Relaxed point defects in Zn4Te3Se (P-43m)

Each is one defect in a periodic cell, named by the atoms that it adds and removes. Nearby atoms may have rearranged, and its site needn't be the most stable one. Unless it was free, the lattice is the bulk crystal's, which may come from another functional.

One interstitial Br atom (BrSe8Te24Zn32, net moment 1 μB), relaxed in r2SCAN+rVV10 with the lattice free:
65
Lattice="12.0207 0.0735 0.0735 0.0733 12.0244 0.1071 12.1673 12.2049 12.205" pbc="T T T"
Se 0.028 0.007 0.005
Te 3.064 3.012 0.044
Te 9.166 3.192 0.107
Se 6.047 6.062 0.105
Te 9.08 9.091 0.155
Br 6.045 1.111 1.109
Zn 1.479 1.473 1.47
Zn 4.625 4.59 1.535
Zn 4.454 10.427 1.496
Zn 10.68 4.71 1.59
Zn 7.503 7.515 1.562
Zn 13.426 7.486 1.615
Zn 10.65 10.687 1.59
Zn 7.987 2.107 2.104
Te 12.107 3.134 3.131
Te 3.06 6.071 3.074
Te 9.12 6.161 3.148
Te 6.086 9.121 3.092
Te 3.137 12.072 3.116
Te 12.104 9.153 3.161
Te 9.239 12.134 3.297
Te 6.099 3.383 3.38
Zn 4.626 7.549 4.62
Zn 13.539 4.709 4.706
Zn 10.665 7.617 4.713
Zn 7.517 10.699 4.689
Zn 13.565 10.728 4.71
Zn 4.698 13.563 4.694
Zn 10.753 13.617 4.814
Zn 7.615 4.861 4.858
Te 9.091 9.155 6.144
Se 12.094 6.153 6.15
Se 18.06 6.245 6.242
Te 15.098 9.158 6.154
Se 12.131 12.139 6.194
Se 18.141 12.206 6.239
Te 15.154 15.175 6.248
Te 9.193 15.175 6.265
Zn 7.566 7.533 7.53
Zn 13.544 7.597 7.594
Zn 10.652 10.713 7.608
Zn 16.655 10.717 7.608
Zn 13.499 13.642 7.59
Zn 19.597 13.662 7.692
Zn 10.738 16.74 7.721
Zn 16.72 16.721 7.727
Te 18.11 9.097 9.095
Te 12.091 9.151 9.148
Te 14.998 12.154 9.067
Te 21.174 12.255 9.269
Te 12.178 15.188 9.257
Te 18.18 15.193 9.299
Te 15.171 18.182 9.262
Te 21.185 18.245 9.333
Zn 19.66 10.604 10.601
Zn 16.548 13.597 10.604
Zn 13.54 10.712 10.709
Zn 13.638 16.737 10.832
Zn 16.729 19.636 10.821
Zn 22.744 13.691 10.864
Zn 19.611 16.789 10.877
Zn 22.746 19.708 10.891
Se 17.544 11.453 11.45
Se 12.204 18.221 12.243
Te 15.071 21.094 12.258
